RbMnH3 (Pm-3m)

RbMnH3 was derived from RbVH3 (Pm-3m; itself a randomly generated crystal) by replacing V by Mn.

We optimised the atoms and lattice with plane-wave PBEsol in VASP, keeping the symmetry. We then ran PBE (GPAW) and all-electron PW91 (FLEUR) on the result. For comparison we relaxed it with the machine-learned potential MACE-MPA-0.

Computing times, on virtual CPUs of a shared server
Method | k-points | One run
PBEsol (VASP) | 7×7×7 | not given
PBE (GPAW) | 7×7×7 | 4.5 min on 2 CPUs
PW91 (FLEUR) | 7×7×7 | not given
MACE-MPA-0 | n/a | under 1 s on 1 CPU
One run is the wall time to compute the 10-atom cell from scratch, at fixed geometry with those k-points, plus any analysis of its bands, orbitals and charges, which differs between methods.

The formation energy's elemental references include antiferromagnetic fcc Mn. Bulk RbMnH3 was computed with one antiparallel order, which can lower its symmetry. At its relaxed geometry under PBEsol, the parallel order ends about 60 meV per magnetic atom higher, and no other order was tried.

Cubic, Pm-3m (No. 221), with a = 3.983 Å
H 3c (0, 1/2, 1/2)
Mn 1b (1/2, 1/2, 1/2)
Rb 1a (0, 0, 0)

Mn has 6 H at 1.99 Å.

Property | Method and value
Band gap (eV) | PBEsol gives 1.15, PBE gives 1.28, PW91 gives 1.28
Formation energy (eV/atom) | PBEsol gives 0.074, MACE-MPA-0 gives 0.021
Volume per atom (Å³) | PBEsol gives 12.64, MACE-MPA-0 gives 13.58
Bulk modulus (GPa) | PBEsol gives 45, MACE-MPA-0 gives 42
Shear modulus (GPa) | PBEsol gives 33, MACE-MPA-0 gives 29
Debye temperature from elasticity (K) | PBEsol gives 420, MACE-MPA-0 gives 399

In PBEsol the gap is indirect; the valence edge is mainly Mn d and H s; the conduction edge is mainly Mn d.

At 0 K, MACE-MPA-0 finds it unstable, with imaginary vibration in a supercell of 80 atoms (down to 136i cm⁻¹). In PBEsol it is unstable against its elements.